Relaxed structures from a DFT study of randomly placed Al vacancies in Al5Mo (R-3c); 6.2 per 100 lattice sites, or 8% of the Al sites

They can include metastable forms, forms that only their symmetry keeps from distorting, and reference structures, such as a clean host or a free molecule. Many lattices were held, and may come from another functional. Learned potentials proposed many of the starting structures, and made any amorphous part.

A periodic cell (148 Al and 32 Mo atoms), relaxed in PBEsol with the lattice free:
180
Lattice="-9.7013 5.6816 8.67 -9.6826 -5.6344 -8.6796 0.0321 -11.3199 8.6772" pbc="T T T"
Al -8.967 -6.956 -6.479
Al -7.219 -4.114 -4.476
Al -9.688 -8.473 -4.419
Mo -7.36 -7.065 -4.38
Al -12.154 -4.182 -4.408
Mo -12.015 -6.982 -4.333
Mo -4.826 -2.759 -4.202
Al -9.685 -5.504 -4.111
Al -10.433 -9.876 -2.197
Al -10.477 -7.164 -2.184
Al -11.073 -3.343 -2.157
Al -7.93 -8.401 -2.129
Al -7.672 -5.795 -2.097
Al -12.786 -5.631 -2.126
Al -5.683 -4.078 -2.099
Al -8.326 -2.968 -2.147
Al -3.253 -2.818 -2.12
Al -14.549 -1.402 -2.068
Al -5.705 -1.361 -2.11
Al -15.032 -4.092 -2.002
Al -4.977 -5.781 -0.186
Al -9.702 -5.535 -0.227
Al -12.211 -1.46 -0.242
Al -16.814 -1.316 -0.166
Al -9.657 -14.091 -0.099
Mo -7.258 -12.666 -0.063
Al -12.118 -9.826 -0.131
Al -7.374 -1.449 -0.055
Al -7.185 -9.878 -0.041
Mo -9.672 -8.482 0.004
Mo -14.492 -8.447 0.027
Mo -12.093 -4.239 0.005
Mo -7.304 -4.235 0.049
Mo -2.427 -4.215 0.019
Mo -16.985 -4.111 -0.005
Al -2.479 -1.378 -0.027
Mo -4.888 0.018 0.04
Al -9.638 -11.257 0.109
Al -12.09 -7.039 0.068
Al -9.802 -2.791 0.129
Mo -9.736 -0.082 0.09
Mo -14.54 0.088 0.1
Al -4.897 -2.806 0.181
Al -7.162 -7.222 0.312
Al -14.42 -3.008 0.339
Al -15.741 -5.273 2.031
Al -11.572 0.08 1.972
Al -11.314 -11.313 2.144
Al -16.101 -8.459 2.136
Al -4.399 -7.171 2.136
Al -9.078 -6.955 2.126
Al -13.766 -6.947 2.113
Al -16.317 -2.656 2.126
Al -8.926 -15.524 2.176
Al -11.327 -14.04 2.174
Al -8.721 -12.803 2.15
Al -6.509 -11.273 2.194
Al -4.094 -9.856 2.166
Al -13.705 -9.824 2.153
Al -8.676 -9.656 2.22
Al -11.273 -8.533 2.181
Al -1.646 -5.61 2.17
Al -11.463 -5.527 2.218
Al -8.985 -4.251 2.194
Al -4.134 -4.315 2.217
Al -11.622 -2.805 2.176
Al -1.738 -2.819 2.185
Al -8.995 -1.353 2.242
Al -16.237 0.04 2.171
Al -6.512 -0.033 2.171
Al -1.649 0.011 2.178
Al -9.069 1.419 2.189
Al -4.144 1.417 2.17
Al -6.578 -2.821 2.322
Al -13.833 -1.226 2.253
Al -6.612 -5.505 2.353
Al -4.155 -1.451 2.379
Al -7.31 -7.303 4.111
Al -14.548 -2.921 4.117
Al -9.744 -11.33 4.238
Al -2.483 -7.095 4.202
Al -16.909 -6.962 4.18
Al -12.182 1.435 4.227
Mo -9.705 -14.126 4.272
Al -14.481 -11.32 4.265
Al -4.88 -11.326 4.299
Mo -16.926 -9.862 4.323
Mo -12.12 -9.931 4.296
Mo -2.419 -9.906 4.342
Al -12.131 -7.121 4.293
Mo -4.847 -5.841 4.304
Mo -9.819 -5.688 4.323
Mo -0.006 -5.658 4.319
Al -9.71 -2.85 4.267
Al -7.231 1.479 4.281
Al -7.265 -12.782 4.43
Al -4.962 -8.578 4.39
Al -14.479 -8.478 4.448
Mo -14.542 -5.672 4.371
Al -16.955 -4.191 4.377
Al -12.201 -4.204 4.446
Al -2.531 -4.217 4.4
Mo -12.169 -1.372 4.353
Mo -7.329 -1.286 4.358
Al -9.766 0.047 4.437
Mo -7.344 -10 4.462
Al -9.775 -8.594 4.543
Al -4.854 0.015 4.505
Al -14.709 -0.115 4.628
Al -6.034 -3.62 4.92
Al -7.878 -5.542 6.166
Al -3.464 -2.796 6.38
Al -8.325 -11.37 6.527
Al -3.276 -11.274 6.521
Al -17.736 -11.181 6.532
Al -15.221 -10.005 6.515
Al -0.827 -9.927 6.498
Al -3.239 -8.452 6.467
Al -17.663 -8.436 6.472
Al -15.334 -7.01 6.495
Al -5.708 -6.992 6.496
Al -0.856 -7 6.489
Al -12.919 -5.716 6.494
Al -17.769 -5.635 6.483
Al -3.357 -5.631 6.486
Al -15.287 -4.155 6.469
Al -10.417 -4.234 6.491
Al -8.101 -2.729 6.455
Al -13.149 -2.585 6.478
Al -10.563 -1.447 6.515
Al -12.9 0.11 6.519
Al -7.968 0.103 6.517
Al -10.516 1.527 6.523
Al -8.021 2.859 6.502
Al -11.092 -10.903 6.61
Al -5.766 -9.948 6.582
Al -12.69 -8.706 6.647
Al -8.104 -8.469 6.568
Al -10.437 -6.969 6.563
Al -5.664 -1.358 6.586
Al -10.149 -8.819 8.426
Al -7.193 -4.199 8.432
Al -12.129 -4.183 8.545
Al -14.486 -8.458 8.621
Al -4.872 -8.452 8.59
Mo -2.433 -7.058 8.645
Al -9.701 0.032 8.586
Mo -0.008 -11.283 8.677
Al -2.433 -9.87 8.749
Mo -12.134 -6.961 8.684
Mo -7.268 -7.031 8.655
Al -14.546 -5.63 8.735
Al -9.639 -5.618 8.721
Al -4.886 -5.564 8.693
Mo -14.503 -2.872 8.66
Mo -9.692 -2.777 8.668
Al -7.386 -9.901 8.779
Al -16.876 -9.708 8.847
Al -12.203 -1.368 8.771
Al -7.139 -1.275 8.793
Al -9.68 2.894 8.771
Al -11.419 -8.464 10.776
Al -6.476 -8.414 10.831
Al -8.942 -7.16 10.761
Al -4.018 -7.047 10.817
Al -11.401 -5.62 10.829
Al -6.523 -5.634 10.818
Al -8.845 -4.166 10.803
Al -11.322 -2.84 10.814
Al -8.925 -1.377 10.82
Al -8.859 1.378 10.83
Al -13.997 -9.764 10.948
Al -13.885 -7.108 10.863
Mo -4.85 -8.436 12.94
Al -9.66 -5.645 12.901
Mo -9.684 -8.436 13.018
Al -12.111 -7.04 13.084
Al -7.195 -7.012 13.136
Al -9.689 -2.791 13.077
Al -10.436 -7.025 15.2

A periodic cell (148 Al and 32 Mo atoms), relaxed in PBEsol with the lattice free:
180
Lattice="7.3668 -7.0213 8.6381 12.2531 -1.4652 -8.6662 7.3053 9.8094 8.6735" pbc="T T T"
Al 12.843 -0.12 -6.519
Al 9.818 -0.18 -4.452
Al 14.646 -0.058 -4.458
Mo 14.68 -2.884 -4.355
Al 12.148 -1.517 -4.295
Mo 12.23 1.331 -4.333
Al 14.763 2.821 -4.269
Al 16.364 -5.753 -2.153
Al 13.859 -4.264 -2.17
Al 16.296 -2.937 -2.207
Al 13.9 -1.475 -2.2
Al 6.407 -0.053 -2.191
Al 11.419 -0.049 -2.164
Al 16.277 -0.042 -2.199
Al 13.859 1.316 -2.192
Al 11.431 2.729 -2.16
Al 16.38 2.77 -2.236
Al 11.377 -2.978 -2.12
Al 9.021 -1.522 -2.104
Al 8.893 1.211 -2.091
Al 12.275 -1.514 -0.051
Al 17.108 -1.489 -0.083
Al 7.332 -1.343 -0.112
Al 9.712 2.762 -0.087
Al 14.671 2.771 -0.092
Al 14.747 -5.726 -0.048
Mo 12.287 -4.335 0.011
Mo 17.13 -4.266 -0.023
Mo 9.935 -0.11 0.014
Mo 14.699 -0.08 -0.017
Mo 19.575 -0.082 -0.022
Mo 4.814 -0.045 -0.022
Mo 12.212 4.062 -0.035
Mo 17.119 4.172 -0.028
Al 17.054 7.015 -0.008
Al 17.237 -7.156 0.146
Al 9.834 -2.936 0.141
Al 14.695 -2.893 0.114
Al 19.592 -2.917 0.067
Al 17.119 1.349 0.058
Al 12.271 1.364 0.091
Al 19.525 5.565 0.068
Al 14.601 5.639 0.208
Al 8.183 0.047 2.021
Al 5.822 1.511 1.962
Al 13.229 -5.684 2.134
Al 20.448 -1.462 2.132
Al 5.756 -1.323 2.126
Al 17.97 -0.111 2.14
Al 3.274 -0.005 2.145
Al 15.417 1.289 2.149
Al 20.347 1.344 2.134
Al 10.589 1.499 2.146
Al 17.967 2.827 2.146
Al 8.28 2.922 2.135
Al 15.564 4.067 2.116
Al 13.601 7.343 2.073
Al 15.488 -7.367 2.173
Al 17.966 -5.618 2.151
Al 10.777 -4.535 2.18
Al 20.48 -4.343 2.173
Al 17.881 -2.886 2.168
Al 8.125 -2.773 2.166
Al 10.631 -1.405 2.201
Al 13.066 -0.106 2.182
Al 3.357 2.863 2.166
Al 13.055 3.006 2.198
Al 20.402 4.12 2.15
Al 17.768 5.745 2.184
Al 20.3 7.014 2.157
Al 15.529 -4.297 2.259
Al 13.085 -2.913 2.297
Al 15.463 -1.511 2.29
Al 10.93 4.652 2.488
Al 14.707 5.62 4.053
Al 9.831 -2.949 4.237
Al 19.566 -2.868 4.25
Al 4.902 -2.835 4.213
Al 17.141 1.323 4.239
Al 22.007 1.315 4.235
Al 7.356 1.396 4.177
Al 12.236 1.398 4.239
Mo 14.736 2.705 4.234
Mo 14.719 -5.819 4.325
Mo 9.846 -5.668 4.312
Mo 7.339 -1.427 4.323
Mo 12.148 -1.41 4.349
Mo 17.211 -1.443 4.314
Mo 21.937 -1.423 4.317
Mo 4.897 2.714 4.322
Mo 19.56 2.744 4.313
Mo 9.777 2.796 4.343
Al 19.514 5.518 4.258
Mo 12.228 6.94 4.332
Al 12.359 -4.29 4.437
Al 17.066 -4.304 4.428
Al 14.648 -0.149 4.448
Al 19.572 -0.077 4.428
Al 4.913 0.023 4.354
Al 9.785 -0.025 4.42
Al 22.006 4.106 4.399
Al 17.099 4.155 4.403
Al 7.291 4.261 4.368
Al 7.518 -4.248 4.513
Mo 17.094 6.892 4.484
Al 14.633 8.271 4.459
Al 12.56 4.215 4.627
Al 16.249 -2.809 6.423
Al 23.612 1.316 6.418
Al 16.204 2.73 6.446
Al 8.929 4.228 6.445
Al 11.208 5.583 6.387
Al 6.377 5.693 6.374
Al 6.479 -5.664 6.47
Al 11.357 -5.66 6.481
Al 13.985 -4.362 6.547
Al 11.276 -2.875 6.472
Al 6.464 -2.804 6.467
Al 21.155 -2.798 6.485
Al 8.931 -1.634 6.486
Al 13.752 -1.622 6.481
Al 23.552 -1.502 6.487
Al 16.331 -0.106 6.493
Al 6.573 -0.035 6.48
Al 8.939 1.403 6.488
Al 13.819 1.569 6.474
Al 6.484 2.736 6.458
Al 21.102 2.671 6.531
Al 11.33 2.75 6.483
Al 18.772 4.06 6.536
Al 16.129 5.467 6.523
Al 13.759 6.658 6.509
Al 8.899 6.978 6.452
Al 11.406 8.348 6.47
Al 18.734 -1.438 6.599
Al 11.523 -0.064 6.565
Al 21.131 -0.09 6.596
Al 18.724 1.3 6.565
Al 12.371 4.231 8.426
Al 7.475 -4.221 8.463
Al 12.288 -4.078 8.55
Al 14.559 -0.09 8.531
Mo 16.965 1.359 8.533
Al 7.295 4.239 8.54
Mo 14.768 -2.818 8.632
Al 9.845 -0.08 8.579
Mo 22.092 1.376 8.568
Mo 12.206 1.503 8.637
Al 17.173 4.041 8.63
Mo 9.733 5.602 8.648
Al 9.732 8.424 8.558
Al 9.794 -5.557 8.694
Mo 9.772 -2.817 8.718
Al 9.771 2.8 8.717
Al 14.661 2.853 8.693
Al 12.203 6.959 8.743
Al 17.239 -1.431 8.82
Mo 14.698 5.643 8.754
Al 19.502 2.364 8.934
Al 13.062 -0.079 10.747
Al 18.245 0.47 10.655
Al 13.085 -2.739 10.814
Al 10.711 -1.407 10.847
Al 10.642 1.319 10.815
Al 15.586 1.359 10.77
Al 13.018 2.742 10.831
Al 10.673 4.227 10.755
Al 15.63 4.187 10.822
Al 10.506 7.027 10.806
Al 15.569 -1.382 10.887
Al 13.135 5.523 10.874
Al 19.493 2.666 12.736
Al 14.701 2.796 12.887
Mo 14.691 0.067 12.952
Al 12.235 1.188 13.024
Al 17.117 1.319 12.991
Mo 12.191 4.175 12.968
Al 13.871 1.399 15.123
Al 16.252 2.964 15.123
Mo 14.699 2.781 17.244

A periodic cell (148 Al and 32 Mo atoms), relaxed in PBEsol with the lattice free:
180
Lattice="-9.7359 2.8401 -8.6195 2.5052 -9.8921 -8.6837 -12.2118 -7.0012 8.6987" pbc="T T T"
Al -8.907 -7.068 -15.259
Al -9.849 -5.567 -13.309
Mo -7.334 -4.122 -13.07
Mo -4.754 -8.481 -12.99
Mo -9.635 -8.354 -13.018
Al -12.043 -9.733 -12.936
Al -7.433 -6.84 -12.689
Al -10.106 -4.363 -10.962
Al -8.034 -2.767 -10.865
Al -12.799 -11.174 -10.76
Al -5.6 -9.873 -10.828
Al -8.325 -8.794 -10.759
Al -3.078 -8.544 -10.837
Al -5.553 -7.172 -10.795
Al -5.915 -4.467 -10.848
Al -10.192 -7.003 -10.723
Al -12.667 -8.416 -10.563
Al -12.677 -5.606 -10.508
Al -9.789 -10.664 -8.927
Al -7.489 -7.046 -8.865
Al -4.865 -2.903 -8.761
Al -9.821 -2.738 -8.839
Al -14.62 -11.253 -8.694
Mo -7.154 -9.893 -8.654
Al -2.24 -7.141 -8.694
Mo -4.838 -5.657 -8.673
Mo -2.428 -9.897 -8.645
Al -4.767 -8.449 -8.579
Al -7.414 -4.278 -8.618
Mo -7.267 -1.417 -8.628
Mo -9.724 2.726 -8.613
Al -12.04 -12.686 -8.508
Al -17.069 -12.646 -8.538
Mo -12.299 -10.026 -8.52
Al -14.492 -8.42 -8.462
Mo -9.773 -5.583 -8.527
Mo -12.16 -1.303 -8.53
Al -9.678 -0.045 -8.452
Al -12.116 -4.227 -8.374
Al -10.874 -7.95 -8.177
Al 0.82 -7.249 -6.867
Al -18.721 -9.924 -6.59
Al -8.906 -12.695 -6.49
Al -18.741 -12.641 -6.466
Al -13.763 -12.513 -6.493
Al -16.189 -11.13 -6.463
Al -1.549 -11.132 -6.476
Al -8.817 -9.802 -6.505
Al -16.305 -8.367 -6.484
Al -6.442 -8.397 -6.523
Al -3.854 -7.054 -6.48
Al -13.611 -6.963 -6.512
Al -6.386 -5.686 -6.527
Al -16.247 -5.598 -6.466
Al -4.002 -4.269 -6.466
Al -6.43 -2.83 -6.489
Al -4.012 -1.489 -6.492
Al -16.139 -14.065 -6.429
Al -6.377 -11.172 -6.44
Al -11.202 -11.129 -6.44
Al -3.877 -9.827 -6.449
Al -8.856 -7.104 -6.443
Al -1.409 -5.859 -6.392
Al -11.243 -5.782 -6.358
Al -13.854 -4.172 -6.402
Al -8.995 -4.22 -6.448
Al -11.32 -2.659 -6.385
Al -8.839 -1.46 -6.417
Al -13.775 -1.359 -6.385
Al -6.51 -0.001 -6.445
Al -11.41 0.11 -6.441
Al -8.937 1.533 -6.36
Al -13.495 -9.763 -6.219
Al -10.76 -8.822 -4.884
Al -17.084 -12.658 -4.367
Al -12.083 -12.658 -4.449
Al -7.229 -12.649 -4.391
Al -19.452 -8.38 -4.397
Al -14.632 -8.378 -4.385
Mo -7.084 -6.998 -4.377
Al -7.274 -4.292 -4.386
Al -17.111 -4.161 -4.375
Al -12.168 -4.123 -4.37
Al -4.758 0.035 -4.372
Mo -14.718 -11.267 -4.294
Mo -9.626 -11.282 -4.345
Mo -4.768 -11.232 -4.288
Al -4.708 -8.409 -4.34
Mo -17.07 -6.986 -4.283
Al -2.231 -4.246 -4.321
Mo -9.692 -2.812 -4.291
Mo -4.818 -2.819 -4.314
Al -9.718 0.037 -4.333
Al -9.673 -14.182 -4.161
Al -14.502 -14.029 -4.187
Al -17.102 -9.854 -4.21
Al -7.275 -9.722 -4.206
Mo -2.375 -7.001 -4.213
Mo -12.291 -6.835 -4.223
Al -4.711 -5.609 -4.164
Al -14.669 -5.549 -4.207
Mo -14.618 -2.721 -4.236
Al -7.232 -1.465 -4.16
Al -2.333 -9.787 -4.133
Al -9.522 -5.833 -4.097
Al -2.415 -1.35 -4.091
Al -12.209 -1.188 -4.043
Al -12.944 -11.273 -2.306
Al -10.488 -9.781 -2.308
Al -13.025 -8.466 -2.251
Al -8.242 -8.041 -2.293
Al -10.528 -12.557 -2.187
Al -8.064 -11.237 -2.176
Al -10.624 -4.234 -2.225
Al -12.743 -14.243 -2.071
Al -7.983 -14.014 -2.148
Al -15.438 -12.643 -2.114
Al -5.568 -12.562 -2.119
Al -15.378 -9.873 -2.128
Al -5.42 -9.828 -2.11
Al -17.855 -8.38 -2.092
Al -20.335 -7.053 -2.101
Al -15.428 -7.051 -2.123
Al -10.733 -7.078 -2.124
Al -5.634 -7.075 -2.142
Al -17.843 -5.589 -2.102
Al -13.014 -5.551 -2.093
Al -5.867 -4.307 -2.148
Al -15.48 -4.093 -2.093
Al -8.168 -3.061 -2.107
Al -3.381 -3.082 -2.137
Al -17.94 -2.831 -2.078
Al -13.01 -2.744 -2.076
Al -0.891 -2.178 -2.098
Al -10.463 -1.534 -2.07
Al -5.427 -1.347 -2.142
Al -2.666 -5.644 -2.039
Al -9.962 -14.35 -0.364
Al -12.179 -9.816 -0.15
Al -7.285 -9.717 -0.161
Al -9.579 -5.539 -0.221
Al -2.556 -1.295 -0.204
Al -4.78 -5.582 -0.093
Al -7.263 -1.391 -0.054
Mo -12.166 -12.591 -0.029
Mo -7.272 -12.631 -0.006
Al -9.733 -11.194 0.034
Mo -14.638 -8.428 0.03
Mo -9.731 -8.361 -0.033
Al -7.297 -6.904 0.047
Al -19.523 -5.569 -0.014
Al -14.616 -5.594 -0.018
Mo -12.174 -4.122 -0.027
Al -14.571 -11.311 0.116
Mo -4.912 -8.359 0.051
Al -17.056 -7 0.149
Mo -17.084 -4.179 0.068
Mo -7.275 -4.125 0.139
Al -9.737 -2.77 0.147
Al -4.873 -2.788 0.128
Al -12.065 -6.789 0.272
Al -8.922 -9.735 2.135
Al -11.383 -8.528 2.117
Al -11.39 -11.358 2.185
Al -13.789 -9.836 2.204
Al -13.901 -7.085 2.199
Al -9.216 -6.899 2.151
Al -6.477 -5.548 2.206
Al -16.188 -5.449 2.214
Al -13.54 -4.387 2.2
Al -9.042 -4.277 2.208
Al -6.544 -2.767 2.27
Al -12.135 -6.938 4.133
Mo -12.083 -9.853 4.245
Mo -14.599 -5.576 4.297
Al -9.786 -8.389 4.419
Mo -9.732 -5.6 4.436
Al -7.315 -4.175 4.486
Al -10.802 -6.95 6.498
Al -13.663 -6.494 6.576
